Relaxed crystal structures

Mo6Mn6P7 (P-6), relaxed in r2SCAN:
{"group": "P-6", "cell": {"a": 9.463, "c": 3.367}, "sites": [["Mo", "3j", 0.1345, 0.4978, 0], ["Mo", "3k", 0.5023, 0.3639, 0.5], ["Mn", "3j", 0.0175, 0.7649, 0], ["Mn", "3k", 0.2206, 0.0161, 0.5], ["P", "1a", 0, 0, 0], ["P", "3j", 0.4456, 0.1539, 0], ["P", "3k", 0.1555, 0.7026, 0.5]]}

BaMnCuP2 (I-4m2), relaxed in r2SCAN:
{"group": "I-4m2", "cell": {"a": 4.012, "c": 12.614}, "sites": [["Ba", "2a", 0, 0, 0], ["Mn", "2c", 0, 0.5, 0.25], ["Cu", "2d", 0, 0.5, 0.75], ["P", "4e", 0, 0, 0.3526]]}

BaMnCuP2 (Cmme), relaxed in r2SCAN:
{"group": "Cmme", "cell": {"a": 5.73, "b": 12.202, "c": 5.719}, "sites": [["Mn", "4a", 0.25, 0, 0], ["Cu", "4b", 0.25, 0, 0.5], ["Ba", "4g", 0, 0.25, 0.7408], ["P", "8m", 0, 0.1005, 0.248]]}

SrMnCuP2 (P3m1), relaxed in r2SCAN:
{"group": "P3m1", "cell": {"a": 4.026, "c": 7.03}, "sites": [["Sr", "1a", 0, 0, 0], ["Mn", "1b", "1/3", "2/3", 0.5998], ["Cu", "1c", "2/3", "1/3", 0.3652], ["P", "1b", "1/3", "2/3", 0.2728], ["P", "1c", "2/3", "1/3", 0.7035]]}

BaMnCuP2 (P42/mmc), relaxed in r2SCAN:
{"group": "P4_2/mmc", "cell": {"a": 4.009, "c": 12.656}, "sites": [["Ba", "2c", 0, 0.5, 0], ["Mn", "2e", 0, 0, 0.25], ["Cu", "2f", 0.5, 0.5, 0.25], ["P", "4i", 0, 0.5, 0.3524]]}

BaMnCuP2 (P4/nmm), relaxed in r2SCAN:
{"group": "P4/nmm", "origin": 2, "cell": {"a": 4.033, "c": 12.474}, "sites": [["Mn", "2a", 0.75, 0.25, 0], ["Cu", "2b", 0.75, 0.25, 0.5], ["Ba", "2c", 0.25, 0.25, 0.2645], ["P", "2c", 0.25, 0.25, 0.8923], ["P", "2c", 0.25, 0.25, 0.5959]]}
